Relaxed structures: Mg3Ir on amorphous HfO2

The learned potential PET-MAD made the oxide and the electrode by melting and quenching. DFT then relaxed the atoms toward forces of 0.1 eV/Å.

A periodic stack of oxide and electrode (Hf42Ir15Mg43O84), relaxed in r2SCAN:
184
Lattice="10.5 0 0 0 10.5 0 0 0 26.6201" pbc="T T T"
O 0.183 10.006 0.043
Hf 5.376 0.365 0.134
O 8.852 2.803 0.186
Hf 4.331 5.951 0.226
O 7.358 9.843 0.506
Hf 7.408 7.083 0.684
O 1.232 2.262 0.904
O 0.689 7.764 1.293
O 3.637 4.473 1.505
O 0.701 4.801 1.452
O 5.888 5.945 1.555
O 4.974 9.583 1.569
O 9.111 0.565 1.846
O 3.53 7.128 1.774
O 6.131 1.427 1.908
O 2.238 10.068 1.881
O 8.955 6.631 2.002
Hf 0.335 9.632 2.155
Hf 2.115 3.51 2.336
O 7.001 8.075 2.507
Hf 7.079 10.053 2.524
Hf 0.679 6.35 2.793
Hf 3.644 8.996 2.998
Hf 4.393 5.807 3.172
O 3.108 2.04 3.424
Hf 9.323 1.963 3.414
Hf 5.09 1.957 3.52
O 2.355 5.271 3.576
O 9.451 8.873 3.599
O 0.339 0.454 3.732
O 0.556 3.176 3.693
O 5.291 3.964 3.694
O 1.57 8.031 3.745
Hf 8.298 7.206 3.854
O 5.425 10.352 3.897
O 8.19 3.478 3.976
O 7.991 0.542 4.162
O 9.915 5.868 4.308
O 4.436 7.479 4.251
O 2.895 10.042 4.719
O 6.888 6.017 4.769
Hf 1.747 1.35 4.978
O 7.304 8.567 5.225
Hf 6.639 4.058 5.31
O 5.928 2.015 5.39
Hf 9.992 4.081 5.434
Hf 9.602 10.134 5.442
O 10 1.928 5.453
Hf 1.775 8.541 5.711
Hf 6.418 10.415 5.732
O 2.393 2.784 6.232
O 10.27 8.339 6.184
O 4.949 5.105 6.311
Hf 5.987 7.255 6.288
O 1.02 10.469 6.293
O 8.294 4.079 6.483
O 8.155 0.159 6.724
O 0.713 4.905 6.715
O 2.64 7.068 6.75
O 5.228 9.18 6.731
Hf 2.806 4.884 6.796
Mg 1.838 2.332 8.147
Mg 9.464 7.925 8.089
Mg 5.391 4.932 8.347
Mg 8.383 3.728 8.394
Mg 8.288 0.662 8.562
Ir 7.051 6.915 8.688
Mg 5.324 8.912 8.706
Mg 0.446 5.088 8.803
Mg 2.551 7.212 8.848
Ir 3.001 4.579 9.299
Ir 10.195 2.273 9.597
Ir 7.526 9.156 10.025
Mg 10.116 10.146 10.341
Ir 7.222 4.739 10.357
Ir 0.458 7.613 10.389
Mg 4.991 3.083 10.611
Mg 5.129 6.321 10.801
Mg 7.952 1.985 11.042
Mg 1.938 2.586 11.024
Mg 5.483 0.013 11.111
Mg 2.497 9.561 11.06
Mg 8.474 6.957 11.254
Mg 9.866 4.132 11.357
Mg 2.014 5.811 11.563
Ir 3.704 1.309 12.527
Mg 7.752 9.512 12.667
Mg 7.199 4.474 12.9
Mg 0.118 8.492 12.859
Mg 4.18 4.107 13.332
Ir 1.494 3.877 13.35
Mg 1.212 1.089 13.471
Mg 10.263 5.83 13.633
Mg 5.976 1.71 13.791
Mg 4.101 9.656 14
Mg 5.982 6.884 14.189
Mg 9.602 3.034 14.277
Mg 2.831 6.641 14.397
Ir 8.605 7.804 14.487
Mg 3.117 2.213 15.121
Mg 9.513 10.183 15.138
Ir 8.261 5.357 15.219
Ir 6.216 3.882 15.282
Ir 7.79 1.706 15.76
Mg 6.697 9.76 15.805
Mg 1.288 4.604 15.934
Ir 0.526 1.612 16.085
Ir 4.623 8.065 16.096
Mg 10.373 7.199 16.399
Mg 1.933 9.772 16.648
Mg 4.386 5.202 16.677
Mg 7.016 6.959 16.829
Ir 2.467 7.088 16.936
Mg 9.075 3.663 17.048
Mg 5.785 2.223 17.321
Mg 9.119 0.794 17.811
Mg 1.99 2.391 17.954
Mg 4.609 8.028 18.775
Mg 1.856 5.886 19.005
O 5.583 1.798 19.331
O 8.566 0.239 19.691
O 5.921 9.188 19.943
Hf 4.212 3.126 20.006
O 0.334 5.304 20.193
O 7.785 6.912 20.249
Hf 6.633 0.458 20.402
O 2.949 4.803 20.494
O 4.882 6.932 20.472
Hf 1.215 3.563 20.742
Hf 10.192 0.107 20.891
O 10.417 2.09 21.203
O 2.948 2.197 21.207
Hf 9.35 6.25 21.223
O 5.442 4.235 21.297
O 1.667 10.1 21.292
Hf 6.476 7.856 21.384
O 10.023 8.528 21.498
O 7.303 1.77 21.804
O 8.699 4.456 21.805
Hf 4.133 5.786 21.898
O 5.112 0.467 22.034
O 7.3 9.623 22.31
Hf 3.193 0.535 22.386
Hf 7.01 3.65 22.413
Hf 1.383 8.315 22.416
O 2.368 6.6 22.481
O 9.799 0.32 22.81
O 1.128 3.683 22.764
O 8.076 7.154 22.845
O 10.462 6.353 23.017
O 5.175 7.279 23.038
O 3.115 9.121 23.13
Hf 10.055 2.378 23.342
Hf 8.934 8.948 23.543
Hf 6.649 0.788 23.638
O 3.586 4.63 23.573
O 5.554 2.583 23.788
O 8.118 2.472 23.98
O 7.171 4.859 24.032
Hf 1.557 5.276 23.981
O 2.711 1.389 24.136
O 0.485 8.727 24.144
O 9.96 4.158 24.541
Hf 8.881 6 24.466
Hf 4.344 8.289 24.606
O 8.19 10.364 24.687
Hf 3.872 3.093 24.836
O 5.337 10.067 24.809
O 0.161 1.664 25.179
O 2.943 6.857 25.396
O 8.652 7.777 25.378
O 2.052 3.893 25.505
Hf 7.153 3.615 25.645
O 0.427 6.151 25.555
O 2.726 9.41 25.796
O 6.785 1.571 25.894
O 5.2 4.193 25.973
O 5.591 7.362 25.994
Hf 1.164 8.025 25.994
Hf 1.895 0.766 26.11
O 8.043 5.35 26.341
Hf 8.8 0.76 26.416
Hf 0.178 3.738 26.432
O 3.784 1.592 26.464

A periodic stack of oxide and electrode (Hf42Ir15Mg43O84), relaxed in r2SCAN:
184
Lattice="10.5 0 0 0 10.5 0 0 0 26.2979" pbc="T T T"
O 6.866 8.709 0.049
O 4.651 1.198 0.24
O 9.432 7.937 0.189
Hf 7.555 0.119 0.325
O 7.174 2.004 0.791
Hf 2.533 7.413 0.807
O 1.005 5.814 0.94
O 3.829 9.091 0.896
O 3.859 3.414 1.257
O 9.285 10.338 1.39
O 2.299 1.074 1.486
Hf 5.494 8.229 1.587
Hf 0.281 1.34 1.713
O 6.881 6.68 1.708
O 9.464 3.07 1.751
O 6.088 3.975 1.895
O 4.086 6.587 1.855
O 6.374 10.095 2.035
O 1.474 8.53 2.099
Hf 4.099 1.536 2.189
Hf 9.958 8.356 2.251
Hf 0.116 4.679 2.508
O 9.406 6.365 2.498
Hf 7.563 2.863 2.695
Hf 4.253 4.747 2.707
O 2.191 5.067 3.143
O 0.925 2.771 3.155
O 0.433 0.146 3.41
O 8.342 8.575 3.407
O 3.568 0.134 3.598
Hf 7.589 6.467 3.629
O 8.447 1.243 3.746
O 5.888 1.594 3.651
O 8.222 4.448 3.756
O 5.913 8.147 3.811
O 3.698 2.899 3.852
Hf 7.106 10.158 3.967
O 5.573 5.354 4.231
O 0.449 7.915 4.205
O 3.194 7.812 4.345
Hf 1.968 9.514 4.267
O 0.288 4.945 4.665
Hf 1.853 3.341 4.829
Hf 1.799 6.402 4.811
Hf 9.928 0.837 5.088
Hf 4.367 1.248 5.256
O 8.624 6.665 5.373
Hf 4.758 8.401 5.472
O 5.824 10.2 5.537
O 3.008 4.916 5.649
O 2.289 1.603 5.672
O 8.582 9.967 5.747
O 10.156 2.669 5.841
O 0.701 9.917 5.904
Hf 9.053 4.686 6.01
O 3.377 9.825 6.016
Hf 5.145 4.779 6.116
Hf 9.891 8.113 6.24
O 7.068 4.278 6.382
O 4.672 2.789 6.548
O 1.301 7.235 6.497
O 5.077 6.84 6.662
Mg 2.018 0.244 7.259
Mg 8.233 10.138 7.832
Mg 10.208 2.446 7.921
Mg 7.416 3.793 8.32
Mg 1.652 6.548 8.256
Ir 9.786 5.117 8.397
Mg 3.858 2.82 8.49
Ir 9.353 7.661 8.616
Mg 4.983 6.917 8.654
Ir 1.4 3.932 9.332
Ir 1.611 1.407 9.594
Mg 0.699 9.327 9.674
Ir 9.362 0.819 9.855
Ir 3.413 5.208 9.933
Mg 7.874 5.947 10.108
Mg 3.593 10.198 10.052
Ir 5.683 4.203 10.196
Mg 6.821 1.721 10.345
Ir 2.99 7.687 10.365
Mg 8.048 9.033 10.487
Mg 9.491 3.368 10.682
Mg 0.45 6.572 10.715
Mg 3.728 2.582 11.406
Mg 5.333 6.621 11.437
Mg 1.469 4.21 11.903
Mg 1.326 0.793 12.36
Ir 7.854 7.282 12.427
Mg 8.808 0.557 12.482
Mg 7.076 4.41 12.457
Mg 5.66 9.298 12.501
Ir 9.593 5.406 12.617
Mg 3.093 7.705 12.923
Mg 10.235 8.315 13.165
Mg 4.128 4.775 13.565
Ir 2.343 2.861 13.927
Mg 10.122 2.983 13.955
Ir 5.706 6.952 13.98
Mg 4.324 1.243 14.228
Mg 1.079 5.588 14.429
Ir 10.307 0.121 14.59
Mg 7.745 9.016 14.64
Mg 8.245 6.095 14.775
Ir 3.279 6.701 15.324
Mg 1.907 9.041 15.258
Mg 1.572 1.426 16.099
Mg 8.653 1.398 16.146
Mg 5.065 8.45 16.085
Mg 2.904 4.15 16.308
Mg 5.663 5.63 16.328
Mg 9.817 8.928 16.625
Ir 7.521 7.45 16.96
Mg 1.815 7.028 17.428
Mg 8.871 5.196 17.459
Mg 7.146 9.82 17.83
Mg 2.006 9.994 18.896
Mg 6.046 6.853 19.233
Mg 9.046 7.466 19.173
Mg 1.184 4.662 19.251
Hf 3.622 2.138 19.539
O 6.682 10.35 19.644
O 1.736 2.784 19.686
O 8.989 2.832 19.732
O 5.598 2.673 19.793
O 3.686 0.254 20.023
O 0.714 0.231 20.297
Hf 7.377 1.698 20.282
O 4.924 5.458 20.279
O 4.743 8.092 20.283
O 1.972 6.028 20.449
Hf 8.688 4.752 20.639
O 7.601 6.594 20.55
Hf 0.152 2.149 20.805
Hf 5.319 9.867 20.938
O 0.083 4.359 21.017
O 9.841 7.768 21.096
Hf 3.613 6.706 21.326
Hf 5.333 4.025 21.507
O 8.961 0.956 21.639
O 3.737 2.686 21.596
O 7.357 3.493 21.588
O 1.913 8.373 21.794
Hf 0.203 9.504 21.787
O 6.27 1.012 21.94
Hf 0.709 6.207 22.038
Hf 8.042 7.538 22.357
O 6.41 8.832 22.399
O 1.023 2.181 22.596
O 3.759 4.977 22.608
O 8.926 5.623 22.6
O 6.186 5.203 23.028
O 4.337 7.422 23.217
O 9.132 9.073 23.195
Hf 2.741 3.253 23.285
Hf 7.667 1.209 23.442
O 1.28 4.689 23.453
O 0.987 10.023 23.598
O 9.087 2.779 23.732
Hf 2.406 8.094 23.814
Hf 7.832 4.379 23.969
O 0.419 7.231 23.99
O 7.346 7.267 24.243
O 6.628 2.691 24.363
Hf 4.716 5.693 24.431
Hf 5.707 8.745 24.403
O 3.852 9.607 24.407
Hf 0.279 1.845 24.525
O 2.471 1.708 24.612
O 6.597 0.038 24.712
O 4.124 3.805 24.85
O 9.036 0.49 24.975
Hf 10.221 9.19 25.003
O 2.67 6.379 25.217
Hf 0.641 5.354 25.267
O 9.069 5.352 25.374
O 6.5 4.95 25.598
O 0.585 3.377 25.718
O 1.696 8.759 25.716
O 5.18 7.196 25.759
Hf 2.837 0.189 25.891
O 0.691 0.503 26.078
Hf 7.69 6.711 26.147
Hf 5.549 3.117 26.227

A periodic stack of oxide and electrode (Hf42Ir15Mg43O84), relaxed in r2SCAN:
184
Lattice="10.5 0 0 0 10.5 0 0 0 25.9673" pbc="T T T"
Hf 2.799 10.08 0.039
O 1.171 0.844 0.131
Hf 4.216 3.179 0.07
Hf 8.62 6.804 0.127
O 6.469 0.496 0.221
Hf 1.093 4.394 0.236
Hf 6.045 9.105 0.763
O 10.225 5.895 0.87
O 7.616 5.133 1.126
O 4.759 5.16 1.07
O 2.233 6.012 1.12
O 9.623 8.463 1.079
O 8.183 2.032 1.236
O 10.336 3.228 1.349
Hf 10.245 1.153 1.468
O 2.653 3.504 1.532
O 4.31 10.242 1.549
Hf 0.92 7.592 1.606
O 4.729 7.665 1.637
O 4.953 2.363 1.696
O 7.349 7.557 1.672
O 1.938 9.36 1.803
Hf 6.069 6.065 2.245
Hf 8.575 3.872 2.337
Hf 6.454 1.233 2.358
O 6.985 9.818 2.52
O 1.275 1.451 2.73
Hf 3.097 5.245 2.926
Hf 8.707 8.692 2.984
Hf 3.627 9.027 3.067
O 9.733 10.46 3.102
Hf 3.307 1.919 3.241
O 2.438 7.359 3.301
O 10.335 7.436 3.312
O 7.679 2.388 3.599
O 7.09 4.965 3.684
O 4.117 3.659 3.803
O 9.635 4.594 3.796
O 5.115 1.021 3.895
O 4.75 6.078 3.866
O 2.806 0.019 4.125
O 1.697 5.071 4.266
Hf 0.817 0.457 4.507
O 8.054 7.777 4.659
O 4.846 8.794 4.712
O 2.084 2.426 5.005
Hf 1.141 7.223 5.004
Hf 5.54 4.292 5.116
O 10.07 1.856 5.273
Hf 8.436 5.816 5.265
O 0.619 9.14 5.271
Hf 0.362 3.855 5.351
Hf 8.028 2.054 5.557
O 7.362 0.138 5.663
O 10.385 5.973 5.922
Hf 5.304 10.495 5.888
O 6.187 2.669 5.994
O 8.732 3.918 6.097
O 6.443 5.882 6.105
Hf 4.717 7.253 6.055
O 2.713 7.18 6.252
O 4.08 4.612 6.418
Mg 7.785 8.824 6.427
O 3.88 1.207 6.619
Hf 3.05 2.997 6.865
O 1.163 3.603 7.201
Mg 6.989 6.348 8.036
Ir 5.294 8.763 8.018
Mg 3.276 0.217 8.243
Mg 2.651 7.614 8.257
Mg 0.524 2.545 8.814
Mg 9.834 6.72 8.87
Mg 7.731 8.819 9.324
Mg 0.392 9.678 9.264
Mg 5.968 0.575 9.498
Mg 4.976 6.532 10.006
Mg 8.144 3.902 10.075
Mg 4.506 3.04 10.222
Mg 1.988 4.966 10.262
Ir 7.647 6.546 10.602
Ir 1.323 7.542 10.605
Mg 3.605 9.054 10.611
Mg 2.056 1.417 11.098
Mg 9.08 0.878 11.241
Ir 0.157 3.198 11.314
Ir 9.487 8.467 11.287
Ir 6.58 2.044 11.658
Mg 10.01 5.735 11.715
Ir 4.449 0.607 11.871
Mg 6.326 4.84 12.134
Mg 6.793 9.653 12.062
Ir 8.556 3.347 12.685
Mg 1.255 9.368 12.781
Mg 2.586 6.796 12.886
Mg 1.994 3.625 13.126
Mg 7.959 7.188 13.265
Ir 9.155 9.699 13.614
Mg 0.082 1.593 13.742
Mg 4.863 2.707 13.683
Ir 2.768 1.076 13.757
Mg 4.222 9.362 13.888
Mg 7.544 1.303 14.063
Ir 6.946 4.154 14.62
Mg 9.837 4.488 14.719
Mg 5.194 6.499 14.922
Mg 10.353 7.72 15.293
Ir 2.698 7.87 15.387
Ir 2.587 2.837 15.675
Ir 8.042 6.149 15.681
Mg 1.395 10.207 15.686
Mg 2.203 5.395 15.787
Ir 9.306 0.405 15.913
Mg 7.586 8.873 15.855
Mg 4.12 0.878 16.328
Mg 4.949 3.843 16.334
Mg 7.857 2.528 16.623
Mg 0.375 2.302 16.864
Mg 4.486 8.569 17.278
Mg 9.573 5.486 17.622
Mg 6.616 6.564 17.672
Mg 2.066 7.342 18.008
Mg 2.617 3.849 18.245
Mg 9.404 10.31 18.435
O 3.761 8.07 19.284
O 4.243 4.214 19.425
O 0.678 7.332 19.444
O 9.337 4.976 19.591
O 6.446 6.269 19.634
O 1.248 3.375 19.684
O 0.563 0.065 19.774
O 8.836 8.978 19.997
Hf 4.227 6.15 20.137
O 6.635 2.814 20.326
Hf 0.841 5.413 20.256
Hf 7.583 4.729 20.544
Hf 7.191 8.072 20.649
O 6.204 10.034 20.575
Hf 0.454 1.834 20.692
Hf 0.279 8.788 20.747
Hf 4.035 9.498 20.789
O 3.637 1.058 20.88
O 9.045 1.669 21.002
Hf 4.657 3.003 20.977
O 2.689 5.606 21.316
Hf 7.135 1.124 21.467
O 5.101 7.697 21.515
O 8.164 6.512 21.581
O 2.206 8.94 21.608
O 5.526 4.815 21.763
O 0.421 4.381 22.083
O 0.359 7.027 22.066
O 8.048 4.183 22.448
O 1.306 1.516 22.455
O 5.553 1.88 22.493
O 3.369 3.206 22.608
O 7.298 8.707 22.618
O 10.245 9.581 22.722
O 4.488 9.874 22.808
Hf 9.567 5.687 23.042
Hf 3.408 1.13 23.064
Hf 2.193 4.792 23.162
O 7.723 0.679 23.401
Hf 5.522 8.273 23.484
Hf 6.453 4.755 23.62
Hf 1.362 8.242 23.57
O 2.858 6.849 23.672
Hf 8.694 9.383 23.983
O 2.108 10.169 24.036
Hf 0.355 1.496 24.271
O 5.39 6.373 24.319
O 0.627 5.407 24.424
O 9.761 7.651 24.405
O 9.325 2.731 24.538
O 8.044 5.702 24.466
O 1.504 3.025 24.709
O 6.12 3.299 24.977
O 3.24 4.733 25.037
O 3.779 1.399 25.112
Hf 7.664 1.791 25.121
O 7.178 8.427 25.155
O 4.483 8.736 25.261
O 9.312 0.294 25.389
Hf 3.674 6.682 25.626
O 1.93 8.123 25.631

A periodic stack of oxide and electrode (Hf42Ir15Mg43O84), relaxed in r2SCAN:
184
Lattice="10.5 0 0 0 10.5 0 0 0 25.4757" pbc="T T T"
O 4.78 0.694 0.167
O 9.44 0.663 0.228
Hf 5.731 4.762 0.211
Hf 3.167 2.083 0.33
O 8.904 8.795 0.268
O 1.185 1.715 0.526
Hf 3.422 7.442 0.522
Hf 7.391 7.521 0.829
O 9.271 6.347 1.1
O 8.791 3.194 1.199
O 7.169 0.238 1.269
O 1.689 6.636 1.349
O 5.409 8.154 1.303
O 3.114 9.183 1.432
O 4.17 5.813 1.484
O 0.622 9.808 1.848
O 2.763 3.39 1.902
O 6.902 5.724 1.869
Hf 5.16 10.143 1.863
O 5.6 3.487 2.009
Hf 9.106 9.912 2.153
O 3.522 1.043 2.296
Hf 7.309 2.25 2.342
Hf 8.925 4.915 2.508
Hf 2.348 5.196 2.71
O 7.768 8.461 2.651
O 0.294 4.197 2.932
Hf 2.25 10.146 3.086
O 8.749 1.01 3.349
O 5.846 1.217 3.338
Hf 5.311 5.517 3.277
Hf 4.106 2.826 3.489
O 7.884 3.582 3.628
O 4.544 9.598 3.807
O 1.374 1.189 3.948
O 8.728 6.101 4.095
O 3.47 6.365 4.101
O 9.715 9.209 4.134
Hf 0.701 2.935 4.452
O 2.534 3.869 4.519
O 0.901 6.328 4.554
O 5.941 7.142 4.591
Hf 7.827 7.869 4.576
O 5.377 4.109 4.666
O 2.248 8.906 4.714
Hf 5.58 0.394 5.245
Hf 4.183 8.052 5.207
O 7.307 9.672 5.285
Hf 8.951 0.457 5.369
O 4.211 1.817 5.446
Hf 0.482 8.373 5.56
O 9.892 2.156 5.763
O 7.173 1.56 5.947
Hf 2.321 5.626 5.878
Hf 9.762 5.605 5.894
Hf 6.559 3.497 6.195
O 0.726 4.204 6.237
O 9.098 7.557 6.17
O 8.112 4.675 6.428
O 4.763 9.513 6.503
O 10.39 9.998 6.572
O 3.695 6.823 6.726
O 0.93 6.851 6.933
Mg 3.501 2.518 7.229
Mg 0.079 2.788 7.59
Mg 7.622 5.487 8.264
Mg 4.557 6.057 8.372
Mg 10.105 7.239 8.392
Mg 4.88 9.923 8.44
Ir 5.538 3.701 8.493
Mg 0.393 10.331 8.527
Mg 7.287 1.865 9.14
Ir 4.391 1.738 9.602
Ir 1.897 1.991 9.551
Ir 9.832 1.755 9.89
Mg 9.829 4.386 10.05
Mg 6.428 7.946 10.084
Mg 2.497 7.292 10.324
Mg 8.427 9.869 10.377
Ir 8.738 6.728 10.51
Ir 0.212 8.543 10.5
Mg 2.706 10.255 10.627
Mg 3.445 4.025 10.742
Mg 6.863 4.569 10.745
Ir 5.86 0.035 10.881
Ir 4.814 6.221 11.106
Mg 0.209 0.267 11.958
Mg 8.291 2.04 12.021
Mg 0.847 3.013 12.033
Mg 4.556 8.685 12.241
Mg 4.361 1.674 12.396
Mg 0.068 6.685 12.472
Ir 9.005 4.613 12.551
Ir 1.834 8.648 12.598
Mg 7.196 6.786 12.682
Mg 2.999 6.233 12.999
Mg 5.468 4.7 13.353
Mg 6.716 10.407 13.495
Ir 3.137 3.659 13.669
Ir 9.806 1.602 14.179
Mg 1.984 1.383 14.37
Mg 10.422 9.407 14.385
Mg 0.621 4.262 14.477
Mg 8.067 3.466 14.745
Mg 9.098 6.359 14.927
Ir 1.321 6.934 14.935
Mg 3.179 8.967 14.852
Mg 4.873 2.476 15.409
Mg 6.491 8.006 15.623
Ir 6.595 5.351 15.665
Mg 3.783 5.523 15.75
Ir 5.202 10.308 15.881
Mg 7.99 0.65 16.086
Mg 0.065 2.24 16.722
Mg 0.991 8.49 16.932
Mg 1.15 5.478 17.231
Mg 2.93 0.68 17.373
Mg 8.718 5.015 17.378
Mg 4.263 8.262 17.476
O 9.137 1.321 17.973
Mg 5.963 4.41 18.064
Mg 5.675 0.563 18.241
O 0.286 8.858 18.737
O 7.873 4.223 19.033
Hf 0.054 0.276 19.125
O 5.936 2.425 19.19
O 3.85 0.702 19.39
O 1.622 5.844 19.38
Hf 8.039 2.286 19.453
O 3.809 8.09 19.479
O 3.347 4.05 19.61
O 5.698 5.597 19.747
Hf 3.734 6.065 19.821
Hf 0.007 7.131 19.811
O 6.162 9.797 19.779
O 8.498 7.607 19.988
Hf 1.138 3.868 20.125
O 8.772 0.039 20.204
O 9.95 2.571 20.402
Hf 4.267 2.474 20.458
Hf 7.617 5.75 20.486
Hf 4.297 9.656 20.601
O 9.758 5.37 20.71
O 0.707 0.357 21.04
O 2.275 2.397 21.023
Hf 7.502 9.078 21.046
O 7.569 1.906 21.4
O 0.863 7.707 21.434
O 3.512 6.372 21.832
O 6.939 7.152 21.823
Hf 9.479 1.065 21.948
O 4.253 0.966 22.064
O 1.26 4.527 22.104
O 2.865 9.458 22.131
O 4.889 3.54 22.162
O 7.744 4.594 22.156
O 5.587 9.151 22.19
Hf 2.106 0.987 22.476
Hf 9.811 4.763 22.738
O 8.456 9.931 22.731
Hf 2.199 7.661 22.827
Hf 6.706 2.959 22.929
Hf 3.197 4.462 23.318
O 9.201 2.691 23.362
Hf 5.782 7.273 23.421
O 0.318 0.66 23.536
O 9.807 6.536 23.492
O 6.468 1.016 23.736
O 2.349 2.639 23.744
Hf 4.721 10.281 23.769
O 4.779 5.662 24.028
O 4.015 8.242 24.157
O 2.249 6.077 24.272
O 2.729 0.228 24.431
O 1.208 8.341 24.61
O 6.484 8.89 24.595
Hf 7.84 10.331 24.661
O 6.902 3.507 24.794
O 0.116 4.49 24.811
O 6.95 6.326 24.785
O 4.121 3.639 25.039
Hf 0.269 6.501 25.244
Hf 10.062 2.633 25.253
Hf 0.902 10.232 25.288

A periodic stack of oxide and electrode (Hf42Ir15Mg43O84), relaxed in r2SCAN:
184
Lattice="10.5 0 0 0 10.5 0 0 0 25.7287" pbc="T T T"
Hf 5.917 3.816 0.116
Hf 2.071 4.623 0.289
Hf 0.983 0.988 0.598
Hf 7.912 0.993 0.613
O 7.969 5.146 0.626
Hf 0.305 8.262 0.647
O 9.884 10.138 0.796
O 1.966 9.574 0.926
O 9.611 2.119 1.027
O 6.084 1.986 1.198
O 1.763 6.924 1.468
O 0.186 4.509 1.561
O 7.006 7.229 1.711
O 4.47 9.261 1.805
O 7.16 10.108 1.865
O 5.715 4.616 1.978
O 2.626 4.213 2.14
O 9.882 7.44 2.316
O 1.093 1.643 2.592
O 7.911 3.243 2.635
Hf 7.508 5.402 2.724
Hf 8.202 8.553 2.825
Hf 2.817 8.386 2.86
O 4.235 1.482 3.04
Hf 9.892 3.106 2.989
Hf 5.809 2.903 3.136
Hf 0.905 5.873 3.183
Hf 5.492 10.325 3.244
Hf 2.637 2.76 3.613
O 9.358 5.035 3.654
O 1.432 9.427 3.652
O 2.538 6.765 3.896
O 9.252 9.754 4.034
O 7.802 6.925 4.101
O 1.067 3.994 4.247
O 6.815 9.205 4.242
O 6.598 1.458 4.342
O 4.285 3.692 4.339
O 4.177 9.192 4.374
Hf 0.48 0.364 4.578
O 9.519 1.917 4.573
O 6.758 4.381 4.586
O 2.044 1.547 5.223
O 0.285 6.401 5.349
Hf 8.848 5.99 5.543
Hf 7.741 2.567 5.696
Hf 8.119 9.579 5.786
Hf 4.956 4.638 5.959
O 5.096 6.593 6.011
Hf 4.544 8.435 6.214
O 9.067 4.074 6.286
O 10.407 10.029 6.307
O 8.855 7.847 6.512
Hf 0.994 4.437 6.671
O 3.061 4.38 6.663
O 6.359 9.194 6.749
O 8.049 0.875 6.849
O 6.14 3.2 6.824
O 2.622 8.276 6.823
Hf 0.612 8.003 6.941
Mg 2.602 1.589 7.18
Mg 9.894 0.732 7.939
Mg 6.461 10.45 8.217
Mg 9.017 4.38 8.345
Mg 8.612 7.394 8.569
Mg 5.565 2.737 8.673
Mg 2.926 4.792 8.722
Ir 0.809 2.982 8.842
Ir 0.592 6.091 8.75
Mg 2.777 8.361 8.888
Ir 4.092 0.241 9.13
Ir 1.554 0.5 9.356
Ir 0.192 8.873 9.478
Mg 6.806 5.378 10.278
Mg 3.213 2.377 10.524
Mg 5.289 8.52 10.549
Mg 8.338 2.773 10.73
Mg 8.64 10.002 10.802
Mg 0.161 4.598 10.961
Mg 5.756 0.943 11.079
Mg 3.893 5.841 11.231
Mg 1.512 7.518 11.428
Mg 0.46 1.51 11.514
Mg 8.967 7.146 11.582
Mg 3.048 10.155 11.674
Mg 5.765 3.58 12.606
Ir 8.176 4.812 12.566
Mg 2.389 3.77 12.848
Ir 3.893 7.87 12.797
Ir 4.09 1.66 13.121
Mg 6.17 6.572 13.244
Mg 8.091 1.499 13.302
Ir 10.164 3.332 13.272
Mg 5.703 9.689 13.639
Mg 1.667 1.403 14.221
Mg 1.996 8.799 14.343
Mg 9.583 9.516 14.43
Mg 9.981 5.902 14.459
Mg 3.054 6.096 14.775
Ir 6.023 1.85 14.91
Mg 7.35 4.109 15.008
Ir 1.346 3.952 15.19
Mg 3.972 3.342 15.389
Ir 4.788 7.954 15.604
Mg 3.929 0.144 15.722
Mg 9.736 1.962 15.677
Ir 7.363 10.384 15.69
Mg 7.504 7.757 15.791
Ir 1.248 10.399 16.393
Ir 10.143 7.783 16.521
Mg 0.921 5.544 17.137
Mg 2.542 8.194 17.082
Mg 1.75 2.421 17.194
Mg 7.012 1.743 17.399
Mg 9.326 10.124 17.361
Mg 5.192 6.338 17.662
Mg 5.755 9.28 17.805
Mg 8.416 5.845 18.097
O 6.577 5.001 18.191
Hf 1.675 0.031 18.925
Hf 10.385 7.828 19.022
O 2.305 1.949 19.053
O 0.55 5.92 19.108
O 2.003 8.397 19.101
O 3.997 10.286 19.308
O 7.284 1.726 19.519
O 8.869 4.283 19.486
O 5.043 7.566 19.499
O 10.019 10.014 19.491
O 8.451 7.331 19.602
O 6.763 9.724 19.625
Hf 6.89 3.872 19.803
O 4.966 2.869 19.952
Hf 5.391 0.812 20.424
Hf 0.132 4.477 20.357
Hf 3.542 8.585 20.48
Hf 8.421 0.122 20.622
O 2.414 4.717 20.602
Hf 6.768 7.759 20.627
Hf 3.003 2.823 20.657
O 6.612 5.674 20.82
O 0.796 2.648 21.026
O 2.097 9.947 21.225
O 5.033 9.47 21.64
O 7.406 3.562 21.848
O 3.985 1.543 21.905
O 7.872 9.082 21.884
O 6.727 0.845 22.002
O 9.309 1.193 22.096
O 0.293 5.42 22.128
O 2.864 7.409 22.149
O 10.473 8.139 22.167
O 4.399 5.338 22.542
Hf 2.372 5.352 22.516
Hf 6.409 5.123 22.73
O 6.051 7.403 22.663
Hf 1.495 9.12 22.944
Hf 0.529 2.106 22.957
O 2.395 3.252 22.954
Hf 7.763 2.143 23.234
Hf 6.36 9.608 23.231
Hf 9.93 6.788 23.562
O 5.785 3.132 23.738
O 9.553 3.164 23.659
O 8.08 5.88 23.681
O 0.938 0.393 23.904
Hf 3.979 2.161 23.934
Hf 4.336 7.093 23.861
O 3.26 8.815 24.201
O 5.037 0.432 24.256
O 7.686 0.331 24.468
O 2.845 5.883 24.529
O 0.883 7.899 24.512
O 5.702 5.705 24.831
O 0.246 5.389 24.862
O 5.741 8.425 24.966
O 7.717 2.857 25.226
O 8.988 7.806 25.232
O 1.063 2.899 25.342
O 2.971 1.142 25.525
O 3.926 3.597 25.476
Hf 7.232 6.955 25.5
Hf 9.533 3.947 25.591
Hf 3.937 9.911 25.681
